Relaxed crystal structures

LiSi2BN4 (Pc), relaxed in r2SCAN:
{"group": "Pn", "cell": {"a": 5.729, "b": 5.018, "c": 4.649, "beta": 89.96}, "sites": [["Li", "2a", 0.625, 0.8352, 0], ["B", "2a", 0.8711, 0.34, 0.0156], ["Si", "2a", 0.1239, 0.8257, 0.0096], ["Si", "2a", 0.3727, 0.346, 0.0107], ["N", "2a", 0.6129, 0.8358, 0.43], ["N", "2a", 0.8536, 0.3425, 0.353], ["N", "2a", 0.1376, 0.7866, 0.3827], ["N", "2a", 0.3943, 0.3698, 0.3847]]}

Li2BeSi5N8 (P1), relaxed in r2SCAN:
{"group": "P1", "cell": {"a": 5.975, "b": 5.114, "c": 4.792, "alpha": 89.93, "beta": 90.03, "gamma": 90.25}, "sites": [["Li", "1a", 0.625, 0.835, 0], ["Li", "1a", 0.115, 0.1653, 0.5028], ["Be", "1a", 0.8668, 0.337, 0.0158], ["Si", "1a", 0.3713, 0.6605, 0.5117], ["Si", "1a", 0.1145, 0.8256, 0.0047], ["Si", "1a", 0.6258, 0.1769, 0.5192], ["Si", "1a", 0.3683, 0.324, 0.0066], ["Si", "1a", 0.8703, 0.6507, 0.519], ["N", "1a", 0.6194, 0.8396, 0.4292], ["N", "1a", 0.1271, 0.1517, 0.9298], ["N", "1a", 0.8464, 0.3442, 0.3809], ["N", "1a", 0.3443, 0.6467, 0.8748], ["N", "1a", 0.1213, 0.7855, 0.3731], ["N", "1a", 0.6144, 0.2052, 0.8756], ["N", "1a", 0.3955, 0.3463, 0.3748], ["N", "1a", 0.8924, 0.6558, 0.8753]]}

LiSi2N3 (Cc), relaxed in r2SCAN:
{"group": "Cc", "cell": {"a": 5.188, "b": 9.102, "c": 5.069, "beta": 108.43}, "sites": [["Li", "4a", 0, 0.0768, 0], ["Si", "4a", -0.0142, 0.4149, 0.0035], ["Si", "4a", 0.0063, 0.748, 0.0055], ["N", "4a", 0.1481, 0.1094, 0.3968], ["N", "4a", 0.0832, 0.4213, 0.3717], ["N", "4a", 0.1441, 0.728, 0.3753]]}

BeSiN2 (Pca21), relaxed in r2SCAN:
{"group": "Pca2_1", "cell": {"a": 4.968, "b": 5.734, "c": 9.352}, "sites": [["Be", "4a", 0.2494, 0.3751, 0], ["Si", "4a", 0.2498, 0.8752, 0], ["Be", "4a", 0.5836, 0.8752, 0.2505], ["Si", "4a", 0.5809, 0.3748, 0.2504], ["N", "4a", 0.2503, 0.378, 0.1894], ["N", "4a", 0.247, 0.8722, 0.1867], ["N", "4a", 0.5812, 0.8779, 0.4398], ["N", "4a", 0.5868, 0.372, 0.4369]]}

LiBeSi3N5 (Cm), relaxed in r2SCAN:
{"group": "Cm", "cell": {"a": 5.123, "b": 14.841, "c": 4.752, "beta": 90.2}, "sites": [["Li", "2a", 0.338, 0, 0.99], ["Li", "2a", 0.6638, 0, 0.4878], ["Si", "4b", 0.8417, 0.101, -0.0054], ["Si", "4b", 0.1653, 0.0987, 0.5122], ["Be", "4b", 0.3315, 0.2016, -0.0115], ["Si", "4b", 0.6706, 0.2022, 0.5072], ["N", "2a", 0.2879, 0, 0.4061], ["N", "2a", 0.7137, 0, 0.913], ["N", "4b", 0.852, 0.1165, 0.3646], ["N", "4b", 0.1522, 0.1154, 0.867], ["N", "4b", 0.3412, 0.1987, 0.3828], ["N", "4b", 0.6629, 0.1964, 0.8724]]}

MgBeSi2N4 (P21), relaxed in r2SCAN:
{"group": "P2_1", "cell": {"a": 6.125, "b": 4.802, "c": 5.146, "beta": 90.47}, "sites": [["Mg", "2a", 0.6328, 0.995, 0.0881], ["Be", "2a", 0.875, 0.0033, 0.5956], ["Si", "2a", 0.1202, 0.0075, 0.0812], ["Si", "2a", 0.3678, 0.0043, 0.5731], ["N", "2a", 0.6521, 0.4281, 0.0998], ["N", "2a", 0.8658, 0.378, 0.5983], ["N", "2a", 0.0944, 0.3678, 0.0939], ["N", "2a", 0.3812, 0.3657, 0.5311]]}

MgBe3Si4N8 (P21), relaxed in r2SCAN:
{"group": "P2_1", "cell": {"a": 11.894, "b": 4.727, "c": 5.046, "beta": 90.14}, "sites": [["Mg", "2a", 0.0683, 0.995, 0.0817], ["Be", "2a", 0.5604, 0.009, 0.0819], ["Be", "2a", 0.1952, 0.0101, 0.5897], ["Be", "2a", 0.6825, 0.0081, 0.5851], ["Si", "2a", 0.3237, 0.0097, 0.0824], ["Si", "2a", 0.7981, 0.0137, 0.0851], ["Si", "2a", 0.9309, 0.0096, 0.5738], ["Si", "2a", 0.4397, 0.0077, 0.584], ["N", "2a", 0.083, 0.4327, 0.0941], ["N", "2a", 0.5584, 0.3893, 0.0881], ["N", "2a", 0.1903, 0.3857, 0.5906], ["N", "2a", 0.6801, 0.3888, 0.5902], ["N", "2a", 0.3191, 0.3808, 0.0798], ["N", "2a", 0.7881, 0.379, 0.0942], ["N", "2a", 0.9393, 0.3735, 0.5289], ["N", "2a", 0.4404, 0.3811, 0.5793]]}

MgBe3Si4N8 (P21), relaxed in PBEsol:
{"group": "P2_1", "cell": {"a": 11.903, "b": 4.727, "c": 5.05, "beta": 90.13}, "sites": [["Mg", "2a", 0.0686, 0.995, 0.0813], ["Be", "2a", 0.5604, 0.0092, 0.0822], ["Be", "2a", 0.1955, 0.0101, 0.5885], ["Be", "2a", 0.6826, 0.0081, 0.585], ["Si", "2a", 0.3242, 0.0095, 0.0829], ["Si", "2a", 0.7975, 0.0135, 0.0859], ["Si", "2a", 0.9306, 0.0093, 0.5737], ["Si", "2a", 0.4398, 0.0073, 0.5845], ["N", "2a", 0.0831, 0.433, 0.093], ["N", "2a", 0.5577, 0.3876, 0.0873], ["N", "2a", 0.1912, 0.3846, 0.5891], ["N", "2a", 0.6806, 0.3875, 0.5893], ["N", "2a", 0.3198, 0.3818, 0.081], ["N", "2a", 0.7877, 0.3801, 0.0957], ["N", "2a", 0.9387, 0.3745, 0.5277], ["N", "2a", 0.44, 0.3821, 0.5804]]}
